Relaxed structures: I4/mcm Cr5B3(101) on C2/c Cu6Sn5(001)

4 cells of Cr5B3(101) on 3 of Cu6Sn5(001), with [010] along [100]; the film is strained by +1.2% and −3.3% in the plane and +0.7% along its normal. The learned potential PET-MAD placed the film on the substrate, for up to three pairs of terminations. DFT then relaxed up to 6 Å on each side of the interface, with the rest of the substrate held and the rest of the film rigid, and the same atoms of each slab alone.

The interface (60 B, 100 Cr, 54 Cu and 45 Sn atoms), relaxed in r2SCAN+rVV10:
259
Lattice="9.1285 6.0363 0 -10.5517 6.0363 0 0 0 40.32" pbc="T T F"
Sn -4.973 3.799 7.346
Sn 1.587 3.799 7.346
Sn -2.404 9.835 7.346
Sn -1.757 4.57 7.715
Sn 4.803 4.57 7.715
Sn 0.812 10.607 7.715
Cu 1.847 1.244 7.804
Cu -2.145 7.28 7.804
Cu 4.415 7.28 7.804
Cu -4.096 5.966 8.604
Cu 2.464 5.966 8.604
Cu 9.024 5.966 8.604
Sn -2.298 1.528 8.725
Sn -6.29 7.565 8.725
Sn 0.27 7.565 8.725
Cu -6.163 4.874 9.536
Cu 0.397 4.874 9.536
Cu 6.957 4.874 9.536
Sn 0.672 2.216 9.948
Sn -3.319 8.252 9.948
Sn 3.241 8.252 9.948
Cu -8.369 6.075 9.991
Cu -1.809 6.075 9.991
Cu 4.751 6.075 9.991
Cu -1.57 3.558 10.391
Cu 4.99 3.558 10.391
Cu 0.998 9.594 10.391
Sn -3.92 4.69 10.962
Sn 2.64 4.69 10.962
Sn -1.352 10.727 10.962
Cu -3.434 2.066 11.269
Cu 3.126 2.066 11.269
Cu -0.865 8.103 11.269
Sn -6.945 5.513 12.083
Sn -0.385 5.513 12.083
Sn 6.175 5.513 12.083
Cu 1.225 0.81 12.333
Cu -2.767 6.846 12.333
Cu 3.793 6.846 12.333
Sn -1.146 2.176 12.621
Sn -5.138 8.213 12.621
Sn 1.422 8.213 12.621
Cu -4.651 5.568 13.39
Cu 1.909 5.568 13.39
Cu -2.083 11.604 13.39
Sn -4.178 2.922 13.717
Sn 2.382 2.922 13.717
Sn -1.61 8.958 13.717
Cu -6.555 4.127 14.307
Cu 0.005 4.127 14.307
Cu -3.986 10.164 14.307
Cu 0.27 1.588 14.762
Sn -8.841 5.446 14.762
Sn -2.281 5.446 14.762
Sn 4.279 5.446 14.762
Cu -3.721 7.624 14.762
Cu 2.839 7.624 14.762
Cu -1.963 2.826 15.217
Cu -5.954 8.862 15.217
Cu 0.606 8.862 15.217
Sn -5.788 6.229 15.745
Sn 7.397 6.143 15.83
Sn 0.783 6.217 15.787
Cu 5.091 7.627 16.102
Cu -8.008 7.684 16.13
Cu -1.501 7.719 16.065
Sn 0.294 3.205 16.84
Cu -9.869 6.37 17.028
Cu -3.391 6.404 17.03
Sn 2.739 9.069 17.016
Sn -3.791 9.165 17.003
Cu 3.225 6.338 17.188
Sn -3.187 3.632 17.424
Sn 3.501 3.635 17.56
Sn -0.537 9.669 17.66
Cu -5.283 5.159 18.055
Cu 1.242 5.32 18.23
Cu 8.033 5.314 18.302
Sn 5.621 6.314 18.385
Sn -1.112 6.52 18.419
Sn -7.698 5.889 18.476
Cu -1.142 3.827 19.132
Cu -3.204 5.267 19.396
Sn 0.31 1.573 19.467
Cu 3.355 5.139 19.739
Sn 2.206 7.56 19.693
Cu 5.023 3.322 19.847
Cu 2.768 2.589 19.974
Cu -0.354 8.328 20.057
Sn -5.197 6.824 20.176
Sn -3.09 9.672 20.231
Cu -0.684 10.72 20.398
Cu 7.264 6.682 20.544
Sn 0.828 4.51 20.642
Cu 4.748 6.921 20.665
Cu -2.579 7.167 20.67
Cu 1.72 10.099 20.673
Sn -3.308 3.127 20.782
Cu -8.26 6.374 21.032
B 4.167 4.039 21.543
B -0.749 6.923 21.64
B 0.039 0.676 21.668
B -5.46 4.046 21.652
Cr -1.516 4.993 22.083
Cr -3.846 5.369 22.138
Cr 1.423 2.264 22.193
Cr 5.973 5.147 22.173
Cr -6.702 8.062 22.243
Cr 3.14 8.093 22.218
Cr 0.816 8.235 22.234
Cr -0.92 2.742 22.285
Cr -1.634 8.831 22.392
Cr -2.199 10.983 22.366
Cr -6.257 5.799 22.453
Cr 3.524 5.783 22.451
B 2.858 3.808 22.641
B 7.507 6.772 22.64
B -2.291 6.817 22.683
B 2.222 9.855 22.681
Cr -4.256 7.641 23.067
Cr 5.596 7.594 23.074
Cr 0.301 10.672 23.056
Cr 1.015 4.655 23.171
B -2.727 3.638 23.37
B -8.009 6.68 23.417
B 1.852 6.69 23.453
B -3.457 9.645 23.46
Cr 0.31 0.755 23.749
Cr 4.859 3.738 23.664
Cr -4.937 3.763 23.704
Cr -0.37 6.766 23.698
B 0.343 2.848 23.983
B 4.915 5.845 23.986
B -4.903 5.87 24.001
B -0.328 8.883 23.99
Cr 2.39 2.592 24.447
Cr -2.864 5.601 24.414
Cr -1.593 1.932 24.513
Cr 6.956 5.599 24.453
Cr -2.283 7.966 24.544
Cr 1.712 8.648 24.463
Cr 2.97 4.945 24.568
Cr -6.864 4.964 24.566
Cr -1.025 4.293 24.687
Cr -6.278 7.326 24.718
Cr 3.573 7.327 24.721
Cr -1.714 10.331 24.725
B 1.057 4.051 25.149
B -4.199 7.081 25.111
B 5.635 7.069 25.119
B 0.356 10.099 25.117
Cr -3.493 3.13 25.445
Cr -8.775 6.152 25.464
Cr 1.061 6.153 25.483
Cr -4.214 9.171 25.461
B 4.134 3.217 25.762
B -1.142 6.227 25.761
B 8.695 6.227 25.778
B 3.433 9.262 25.768
Cr 0.35 2.274 26.085
Cr -4.91 5.3 26.074
Cr 4.928 5.289 26.073
Cr -0.348 8.311 26.077
B -1.579 3.084 26.38
B -6.85 6.109 26.395
B 2.99 6.107 26.393
B -2.289 9.117 26.392
Cr 2.413 4.104 26.826
Cr -2.866 7.119 26.817
Cr 6.973 7.123 26.816
Cr 1.703 10.143 26.828
Cr -0.003 4.493 26.961
Cr -5.279 7.512 26.961
Cr 4.561 7.512 26.961
Cr -0.714 10.53 26.961
Cr -2.407 4.887 27.085
Cr -7.683 7.905 27.085
Cr 2.157 7.905 27.085
Cr -3.119 10.923 27.085
B -2.987 2.882 27.524
B -8.263 5.9 27.524
B 1.577 5.9 27.524
B -3.699 8.918 27.524
Cr 0.354 0.684 27.835
Cr -4.922 3.703 27.835
Cr 4.918 3.702 27.835
Cr -0.357 6.721 27.835
B 1.153 2.754 28.15
B -4.123 5.772 28.15
B 5.717 5.772 28.15
B 0.441 8.79 28.15
Cr -1.063 2.824 28.454
Cr -6.339 5.842 28.454
Cr 3.501 5.842 28.454
Cr -1.775 8.86 28.454
B -1.071 4.939 28.762
B -6.346 7.957 28.762
B 3.494 7.957 28.762
B -1.782 10.975 28.762
Cr 1.003 4.681 29.209
Cr -4.273 7.699 29.209
Cr 5.567 7.699 29.209
Cr 0.291 10.717 29.209
Cr -2.982 4.026 29.331
Cr -8.258 7.044 29.331
Cr 1.583 7.044 29.331
Cr -3.693 10.062 29.331
Cr 2.88 3.385 29.48
Cr -2.396 6.403 29.48
Cr 7.444 6.403 29.48
Cr 2.169 9.421 29.48
B -4.901 3.132 29.913
B -10.177 6.15 29.913
B -0.337 6.15 29.913
B -5.612 9.168 29.913
Cr 0.401 2.208 30.198
Cr -4.875 5.226 30.198
Cr 4.965 5.226 30.198
Cr -0.311 8.244 30.198
B -1.821 2.254 30.534
B -7.097 5.272 30.534
B 2.743 5.272 30.534
B -2.533 8.291 30.534
Cr -1.036 4.299 30.766
Cr -6.312 7.317 30.766
Cr 3.528 7.317 30.766
Cr -1.748 10.336 30.766
B 2.315 2.182 31.144
B -2.961 5.2 31.144
B 6.879 5.2 31.144
B 1.603 8.218 31.144
Cr -3.523 3.181 31.581
Cr -8.799 6.199 31.581
Cr 1.041 6.199 31.581
Cr -4.235 9.217 31.581
Cr -0.655 0.535 31.827
Cr -5.931 3.553 31.827
Cr 3.909 3.553 31.827
Cr 1.444 3.959 31.827
Cr -1.366 6.571 31.827
Cr -3.832 6.977 31.827
Cr 6.008 6.977 31.827
Cr 0.732 9.995 31.827
B 0.938 1.967 32.311
B -4.338 4.985 32.311
B 5.502 4.985 32.311
B 0.227 8.004 32.311
Cr -0.957 2.894 32.463
Cr -6.233 5.912 32.463
Cr 3.607 5.912 32.463
Cr -1.668 8.931 32.463
B -0.263 4.898 32.698
B -5.538 7.916 32.698
B 4.302 7.916 32.698
B -0.974 10.934 32.698
Cr -2.302 4.859 33.041
Cr -7.578 7.877 33.041
Cr 2.262 7.877 33.041
Cr -3.014 10.895 33.041

The strained slab of I4/mcm Cr5B3(101) alone (60 B and 100 Cr atoms), relaxed in r2SCAN+rVV10:
160
Lattice="9.1285 6.0363 0 -10.5517 6.0363 0 0 0 25.6" pbc="T T F"
B -0.241 0.962 7.085
B -5.517 3.98 7.085
B 4.323 3.98 7.085
B -0.953 6.998 7.085
Cr 1.464 2.103 7.663
Cr -3.812 5.121 7.663
Cr 6.028 5.121 7.663
Cr 0.752 8.139 7.663
B 2.811 3.785 7.813
Cr -1.287 5.042 7.763
B -2.465 6.804 7.813
B 7.375 6.804 7.813
Cr -6.563 8.06 7.763
Cr 3.277 8.06 7.763
B 2.1 9.822 7.813
Cr -1.999 11.078 7.763
Cr -0.984 2.73 7.878
Cr -6.26 5.748 7.878
Cr 3.58 5.748 7.878
Cr -1.696 8.766 7.878
Cr 1.012 4.64 8.49
Cr -4.264 7.658 8.49
Cr 5.576 7.658 8.49
Cr 0.301 10.676 8.49
B -2.7 3.633 8.844
B -7.976 6.651 8.844
B 1.864 6.651 8.844
B -3.411 9.669 8.844
Cr 0.352 0.714 9.139
Cr -4.924 3.732 9.139
Cr 4.916 3.732 9.139
Cr -0.36 6.75 9.139
B 0.389 2.845 9.399
B -4.887 5.863 9.399
B 4.953 5.863 9.399
B -0.323 8.881 9.399
Cr 2.427 2.58 9.852
Cr -2.849 5.598 9.852
Cr 6.991 5.598 9.852
Cr 1.715 8.616 9.852
Cr -1.557 1.908 9.961
Cr -6.832 4.926 9.961
Cr 3.008 4.926 9.961
Cr -2.268 7.944 9.961
Cr -0.984 4.3 10.146
Cr -6.26 7.319 10.146
Cr 3.58 7.318 10.146
Cr -1.695 10.337 10.146
B 1.092 4.05 10.531
B -4.184 7.068 10.531
B 5.656 7.068 10.531
B 0.38 10.087 10.531
Cr -3.476 3.117 10.891
Cr -8.752 6.135 10.891
Cr 1.088 6.135 10.891
Cr -4.188 9.153 10.891
B 4.156 3.204 11.197
B -1.12 6.222 11.197
B 8.72 6.222 11.197
B 3.444 9.24 11.197
Cr 0.382 2.268 11.494
Cr -4.894 5.287 11.494
Cr 4.946 5.287 11.494
Cr -0.33 8.305 11.494
B -1.556 3.063 11.809
B -6.831 6.081 11.809
B 3.009 6.081 11.809
B -2.267 9.099 11.809
Cr 2.434 4.084 12.249
Cr -2.842 7.102 12.249
Cr 6.998 7.102 12.249
Cr 1.722 10.12 12.249
Cr 0.021 4.475 12.384
Cr -5.255 7.494 12.384
Cr 4.585 7.494 12.384
Cr -0.691 10.512 12.384
Cr -2.384 4.869 12.508
Cr -7.659 7.887 12.508
Cr 2.181 7.887 12.508
Cr -3.095 10.905 12.508
B -2.964 2.864 12.947
B -8.24 5.882 12.947
B 1.6 5.882 12.947
B -3.675 8.9 12.947
Cr 0.378 0.666 13.259
Cr -4.898 3.685 13.259
Cr 4.942 3.684 13.259
Cr -0.334 6.703 13.259
B 1.176 2.736 13.573
B -4.1 5.754 13.573
B 5.74 5.754 13.573
B 0.464 8.772 13.573
Cr -1.04 2.806 13.877
Cr -6.315 5.824 13.877
Cr 3.525 5.824 13.877
Cr -1.751 8.842 13.877
B -1.047 4.921 14.185
B -6.323 7.939 14.185
B 3.517 7.939 14.185
B -1.759 10.957 14.185
Cr 1.026 4.663 14.632
Cr -4.25 7.681 14.632
Cr 5.591 7.681 14.632
Cr 0.315 10.7 14.632
Cr -2.958 4.008 14.754
Cr -8.234 7.026 14.754
Cr 1.606 7.026 14.754
Cr -3.67 10.044 14.754
Cr 2.904 3.367 14.903
Cr -2.372 6.385 14.903
Cr 7.468 6.385 14.903
Cr 2.192 9.403 14.903
B -4.877 3.114 15.336
B -10.153 6.132 15.336
B -0.313 6.132 15.336
B -5.589 9.15 15.336
Cr 0.424 2.19 15.621
Cr -4.851 5.208 15.621
Cr 4.988 5.208 15.621
Cr -0.287 8.226 15.621
B -1.798 2.236 15.957
B -7.074 5.254 15.957
B 2.766 5.254 15.957
B -2.509 8.273 15.957
Cr -1.013 4.281 16.19
Cr -6.288 7.299 16.19
Cr 3.551 7.299 16.19
Cr -1.724 10.318 16.19
B 2.338 2.164 16.568
B -2.937 5.182 16.568
B 6.903 5.182 16.568
B 1.627 8.2 16.568
Cr -3.5 3.163 17.004
Cr -8.776 6.181 17.004
Cr 1.064 6.181 17.004
Cr -4.211 9.199 17.004
Cr -0.631 0.517 17.25
Cr -5.907 3.535 17.25
Cr 3.933 3.535 17.25
Cr -1.343 6.553 17.25
Cr 1.467 3.941 17.251
Cr -3.808 6.959 17.251
Cr 6.032 6.959 17.251
Cr 0.756 9.977 17.251
B 0.962 1.949 17.734
B -4.314 4.967 17.734
B 5.526 4.967 17.734
B 0.25 7.986 17.734
Cr -0.933 2.876 17.886
Cr -6.209 5.894 17.886
Cr 3.631 5.894 17.886
Cr -1.645 8.912 17.886
B -0.239 4.88 18.121
B -5.515 7.898 18.121
B 4.325 7.898 18.121
B -0.951 10.916 18.121
Cr -2.279 4.841 18.464
Cr -7.554 7.859 18.464
Cr 2.286 7.859 18.464
Cr -2.99 10.877 18.464

The interface (60 B, 100 Cr, 54 Cu and 45 Sn atoms), relaxed in r2SCAN+rVV10:
259
Lattice="9.1285 6.0363 0 -10.5517 6.0363 0 0 0 40.32" pbc="T T F"
Sn -4.973 3.799 7.307
Sn 1.587 3.799 7.307
Sn -2.404 9.835 7.307
Sn -1.757 4.57 7.676
Sn 4.803 4.57 7.676
Sn 0.812 10.607 7.676
Cu 1.847 1.244 7.766
Cu -2.145 7.28 7.766
Cu 4.415 7.28 7.766
Cu -4.096 5.966 8.566
Cu 2.464 5.966 8.566
Cu 9.024 5.966 8.566
Sn -2.298 1.528 8.687
Sn -6.29 7.565 8.687
Sn 0.27 7.565 8.687
Cu -6.163 4.874 9.498
Cu 0.397 4.874 9.498
Cu 6.957 4.874 9.498
Sn 0.672 2.216 9.91
Sn -3.319 8.252 9.91
Sn 3.241 8.252 9.91
Cu -8.369 6.075 9.953
Cu -1.809 6.075 9.953
Cu 4.751 6.075 9.953
Cu -1.57 3.558 10.353
Cu 4.99 3.558 10.353
Cu 0.998 9.594 10.353
Sn -3.92 4.69 10.924
Sn 2.64 4.69 10.924
Sn -1.352 10.727 10.924
Cu -3.434 2.066 11.231
Cu 3.126 2.066 11.231
Cu -0.865 8.103 11.231
Sn -6.945 5.513 12.045
Sn -0.385 5.513 12.045
Sn 6.175 5.513 12.045
Cu 1.225 0.81 12.295
Cu -2.767 6.846 12.295
Cu 3.793 6.846 12.295
Sn -1.146 2.176 12.583
Sn -5.138 8.213 12.583
Sn 1.422 8.213 12.583
Cu -4.651 5.568 13.352
Cu 1.909 5.568 13.352
Cu -2.083 11.604 13.352
Sn -4.178 2.922 13.679
Sn 2.382 2.922 13.679
Sn -1.61 8.958 13.679
Cu -6.555 4.127 14.268
Cu 0.005 4.127 14.268
Cu -3.986 10.164 14.268
Cu 0.27 1.588 14.724
Sn -8.841 5.446 14.724
Sn -2.281 5.446 14.724
Sn 4.279 5.446 14.724
Cu -3.721 7.624 14.724
Cu 2.839 7.624 14.724
Cu -1.963 2.826 15.179
Cu -5.954 8.862 15.179
Cu 0.606 8.862 15.179
Sn 7.308 6.228 15.714
Sn -5.753 6.212 15.777
Sn 0.796 6.205 15.773
Cu 2.517 1.705 16.108
Cu -1.461 7.704 16.14
Cu 5.138 7.712 16.125
Sn -3.764 9.162 16.79
Sn 3.005 9.168 16.753
Cu 0.536 0.426 16.99
Sn 0.179 3.134 16.994
Cu -3.362 6.396 17.015
Cu 3.253 6.405 17.107
Sn -0.511 9.853 17.415
Sn 3.493 3.734 17.603
Sn -2.941 3.695 17.655
Cu 7.794 5.329 18.105
Cu -5.18 5.255 18.211
Cu 1.27 5.322 18.178
Sn -7.703 6.37 18.309
Sn -1.176 6.275 18.554
Sn 5.531 6.644 18.578
Cu 1.704 9.888 18.768
Cu 5.79 4.031 19.029
Cu 3.302 5.645 19.65
Cu -1.09 3.079 19.772
Sn -4.854 7.386 19.876
Sn 1.604 7.566 19.851
Sn -2.31 9.557 19.881
Sn -0.048 0.696 20.112
Cu -2.869 4.676 20.231
Cu 3.937 3.415 20.394
Sn -5.363 3.87 20.383
Sn 1.231 4.043 20.495
Cu -3.273 2.096 20.617
Cu -8.019 7.393 20.551
Cu -8.524 4.946 20.695
Cu -2.299 7.002 20.731
Cu 5.134 5.645 21.291
Cu -0.205 8.696 21.422
B -1.602 2.601 21.833
B 3.034 5.563 21.828
B -6.884 5.608 21.909
Cr -0.959 4.713 22.044
Cr 3.608 7.706 22.015
B -2.273 8.628 22.017
Cr -1.612 10.803 22.131
B 2.463 2.569 22.235
B -2.87 5.584 22.227
Cr -6.154 7.695 22.187
B 7.027 5.588 22.274
B 1.744 8.597 22.322
Cr -3.392 3.577 22.702
Cr 1.232 6.582 22.698
Cr -0.537 0.914 22.833
Cr -8.641 6.568 22.83
Cr -4.029 9.641 22.76
Cr -5.842 3.926 22.902
Cr 4.085 3.881 22.911
Cr -1.187 6.863 22.923
Cr 1.682 4.348 23.101
Cr -3.623 7.363 23.093
Cr 6.23 7.371 23.072
Cr 0.937 10.367 23.143
B 1.034 2.345 23.31
B -4.265 5.368 23.292
B 5.615 5.361 23.359
B 0.347 8.333 23.428
Cr -0.88 3.17 23.741
Cr -6.157 6.173 23.814
Cr 3.693 6.167 23.773
Cr -1.559 9.193 23.845
B 4.462 8.249 24.039
B -0.078 5.22 24.056
B -5.34 8.26 24.108
B -0.811 11.27 24.113
Cr 2.951 2.274 24.379
Cr -2.328 5.283 24.357
Cr 7.527 5.306 24.382
Cr 2.262 8.301 24.393
B -1.57 1.364 24.7
B -6.85 4.361 24.749
B 3.001 4.372 24.723
B -2.285 7.376 24.723
Cr 0.487 1.139 25.11
Cr -4.784 4.142 25.102
Cr 5.064 4.148 25.125
Cr -0.219 7.136 25.14
Cr 1.068 3.468 25.264
Cr -4.202 6.482 25.266
Cr 5.628 6.502 25.263
Cr 0.361 9.496 25.305
Cr -2.92 2.828 25.382
Cr -8.193 5.843 25.41
Cr 1.655 5.846 25.404
Cr -3.617 8.863 25.399
B -0.851 2.587 25.826
B 3.723 5.597 25.841
B -6.118 5.595 25.856
B -1.556 8.602 25.861
Cr -0.845 4.682 26.14
Cr 3.727 7.698 26.149
Cr -6.123 7.705 26.156
Cr -1.558 10.719 26.164
B -3.057 4.756 26.449
B 2.217 1.741 26.456
B 6.785 4.764 26.457
B 1.511 7.774 26.467
Cr 3.012 3.81 26.779
Cr -2.271 6.822 26.778
Cr 7.575 6.832 26.767
Cr 2.302 9.844 26.788
B 1.075 4.636 27.097
B -4.201 7.654 27.097
B 5.639 7.654 27.097
B 0.363 10.673 27.097
Cr 0.493 2.632 27.535
Cr -4.783 5.65 27.535
Cr 5.057 5.65 27.535
Cr -0.219 8.668 27.535
Cr -1.911 3.026 27.66
Cr -7.187 6.044 27.66
Cr 2.653 6.044 27.66
Cr -2.623 9.062 27.66
Cr -4.316 3.419 27.783
Cr -9.592 6.438 27.783
Cr 0.248 6.437 27.783
Cr -5.028 9.456 27.783
B -0.332 4.433 28.222
B -5.608 7.451 28.222
B 4.232 7.451 28.222
B -1.044 10.469 28.222
Cr 3.006 2.232 28.528
Cr -2.27 5.25 28.528
Cr 7.57 5.25 28.528
Cr 2.294 8.269 28.528
B -0.758 1.276 28.843
B -6.034 4.295 28.843
B 3.806 4.295 28.843
B -1.47 7.313 28.843
Cr 1.593 4.375 29.155
Cr -3.683 7.394 29.155
Cr 6.157 7.393 29.155
Cr 0.881 10.412 29.155
B -2.983 3.463 29.475
B -8.259 6.481 29.475
B 1.581 6.481 29.475
B -3.694 9.499 29.475
Cr -0.909 3.202 29.885
Cr -6.185 6.22 29.885
Cr 3.655 6.22 29.885
Cr -1.621 9.238 29.885
Cr -0.329 5.592 30.058
Cr -5.604 8.61 30.058
Cr 4.236 8.61 30.058
Cr -1.04 11.628 30.058
Cr 0.949 1.879 30.193
Cr -4.327 4.897 30.193
Cr 5.513 4.897 30.193
Cr 0.238 7.915 30.193
B -2.253 4.666 30.594
B -7.529 7.684 30.594
B 2.312 7.684 30.594
B -2.964 10.702 30.594
Cr 3.055 3.754 30.876
Cr -2.221 6.772 30.876
Cr 7.619 6.772 30.876
Cr 2.343 9.79 30.876
B 0.808 3.827 31.166
B -4.468 6.845 31.166
B 5.372 6.845 31.166
B 0.096 9.863 31.166
Cr -2.909 2.836 31.518
Cr -8.185 5.854 31.518
Cr 1.655 5.854 31.518
Cr -3.621 8.872 31.518
B 0.472 0.662 32.12
B -4.804 3.681 32.12
B 5.036 3.681 32.12
B -0.24 6.699 32.12
Cr -0.906 4.7 32.169
Cr -6.182 7.718 32.169
Cr 3.658 7.718 32.169
Cr -1.618 10.736 32.169
Cr 1.947 2.242 32.382
Cr -0.542 2.475 32.375
Cr -3.329 5.26 32.382
Cr 6.511 5.26 32.382
Cr -5.818 5.493 32.375
Cr 4.022 5.493 32.375
Cr 1.235 8.278 32.382
Cr -1.254 8.511 32.375
B 3.542 3.494 32.983
B -1.734 6.512 32.983
B 8.106 6.512 32.983
B 2.83 9.53 32.983
Cr 1.643 4.339 33.068
Cr -3.632 7.357 33.068
Cr 6.208 7.357 33.068
Cr 0.932 10.375 33.068

The strained slab of I4/mcm Cr5B3(101) alone (60 B and 100 Cr atoms), relaxed in r2SCAN+rVV10:
160
Lattice="9.1285 6.0363 0 -10.5517 6.0363 0 0 0 25.6" pbc="T T F"
B -1.753 2.604 7.257
B -7.029 5.622 7.257
B 2.811 5.622 7.257
B -2.465 8.64 7.257
Cr -1.001 4.603 7.428
Cr -6.277 7.622 7.428
Cr 3.563 7.621 7.428
Cr -1.713 10.64 7.428
B 2.439 2.538 7.566
B -2.836 5.556 7.566
B 7.004 5.556 7.566
B 1.728 8.574 7.566
Cr -0.565 0.898 8.078
Cr -3.362 3.587 8.095
Cr -5.841 3.917 8.078
Cr 3.999 3.917 8.078
Cr -8.638 6.605 8.095
Cr 1.202 6.605 8.095
Cr -1.276 6.935 8.078
Cr -4.074 9.623 8.095
Cr 1.673 4.346 8.393
Cr -3.602 7.364 8.392
Cr 6.238 7.364 8.392
Cr 0.962 10.382 8.392
B 0.978 2.379 8.454
B -4.298 5.398 8.454
B 5.542 5.397 8.453
B 0.266 8.416 8.454
Cr -0.863 3.194 9.078
Cr -6.139 6.212 9.078
Cr 3.701 6.212 9.078
Cr -1.575 9.23 9.078
B -0.085 5.249 9.341
B -5.361 8.268 9.341
B 4.479 8.267 9.341
B -0.797 11.286 9.341
Cr 2.953 2.285 9.663
Cr -2.323 5.303 9.663
Cr 7.517 5.303 9.663
Cr 2.241 8.321 9.663
B -1.566 1.353 9.973
B -6.842 4.371 9.973
B 2.998 4.371 9.973
B -2.277 7.389 9.973
Cr 0.489 1.132 10.367
Cr -4.787 4.15 10.367
Cr 5.053 4.15 10.367
Cr -0.223 7.168 10.367
Cr 1.069 3.455 10.533
Cr -4.206 6.473 10.533
Cr 5.634 6.473 10.533
Cr 0.358 9.491 10.533
Cr -2.926 2.826 10.664
Cr -8.202 5.845 10.664
Cr 1.638 5.845 10.664
Cr -3.638 8.863 10.664
B -0.85 2.575 11.111
B -6.126 5.593 11.111
B 3.714 5.593 11.111
B -1.562 8.611 11.111
Cr -0.854 4.688 11.422
Cr -6.13 7.707 11.422
Cr 3.71 7.706 11.422
Cr -1.566 10.725 11.422
B 2.215 1.737 11.723
B -3.061 4.755 11.723
B 6.779 4.755 11.723
B 1.503 7.773 11.723
Cr 3.009 3.81 12.035
Cr -2.267 6.828 12.035
Cr 7.573 6.828 12.035
Cr 2.297 9.846 12.035
B 1.072 4.635 12.359
B -4.204 7.653 12.359
B 5.636 7.653 12.359
B 0.36 10.671 12.359
Cr 0.489 2.63 12.797
Cr -4.786 5.649 12.797
Cr 5.054 5.649 12.797
Cr -0.222 8.667 12.797
Cr -1.915 3.024 12.923
Cr -7.19 6.042 12.923
Cr 2.65 6.042 12.923
Cr -2.626 9.06 12.923
Cr -4.319 3.418 13.046
Cr -9.595 6.436 13.046
Cr 0.245 6.436 13.046
Cr -5.031 9.454 13.046
B -0.335 4.431 13.485
B -5.611 7.449 13.485
B 4.229 7.449 13.485
B -1.047 10.467 13.485
Cr 3.003 2.231 13.791
Cr -2.273 5.249 13.791
Cr 7.567 5.249 13.791
Cr 2.291 8.267 13.791
B -0.761 1.275 14.106
B -6.037 4.293 14.106
B 3.803 4.293 14.106
B -1.473 7.311 14.106
Cr 1.589 4.374 14.418
Cr -3.687 7.392 14.418
Cr 6.154 7.392 14.418
Cr 0.878 10.41 14.418
B -2.986 3.462 14.738
B -8.262 6.48 14.738
B 1.578 6.48 14.738
B -3.698 9.498 14.738
Cr -0.913 3.2 15.147
Cr -6.188 6.219 15.147
Cr 3.652 6.219 15.147
Cr -1.624 9.237 15.147
Cr -0.332 5.59 15.321
Cr -5.608 8.608 15.321
Cr 4.232 8.608 15.321
Cr -1.044 11.626 15.321
Cr 0.946 1.878 15.455
Cr -4.33 4.896 15.455
Cr 5.51 4.896 15.455
Cr 0.234 7.914 15.455
B -2.256 4.665 15.857
B -7.532 7.683 15.857
B 2.308 7.683 15.857
B -2.967 10.701 15.857
Cr 3.051 3.752 16.139
Cr -2.224 6.77 16.139
Cr 7.616 6.77 16.139
Cr 2.34 9.789 16.139
B 0.805 3.825 16.429
B -4.471 6.844 16.429
B 5.369 6.844 16.429
B 0.093 9.862 16.429
Cr -2.912 2.834 16.781
Cr -8.188 5.853 16.781
Cr 1.652 5.853 16.781
Cr -3.624 8.871 16.781
B 0.469 0.661 17.383
B -4.807 3.679 17.383
B 5.033 3.679 17.383
Cr -0.91 4.698 17.432
B -0.243 6.697 17.383
Cr -6.186 7.716 17.432
Cr 3.655 7.716 17.432
Cr -1.621 10.735 17.432
Cr 1.943 2.241 17.645
Cr -0.546 2.474 17.638
Cr -3.332 5.259 17.645
Cr 6.508 5.259 17.645
Cr -5.821 5.492 17.638
Cr 4.019 5.492 17.638
Cr 1.232 8.277 17.645
Cr -1.257 8.51 17.638
B 3.539 3.493 18.246
B -1.737 6.511 18.246
B 8.103 6.511 18.246
B 2.827 9.529 18.246
Cr 1.64 4.338 18.331
Cr -3.635 7.356 18.331
Cr 6.205 7.356 18.331
Cr 0.929 10.374 18.331
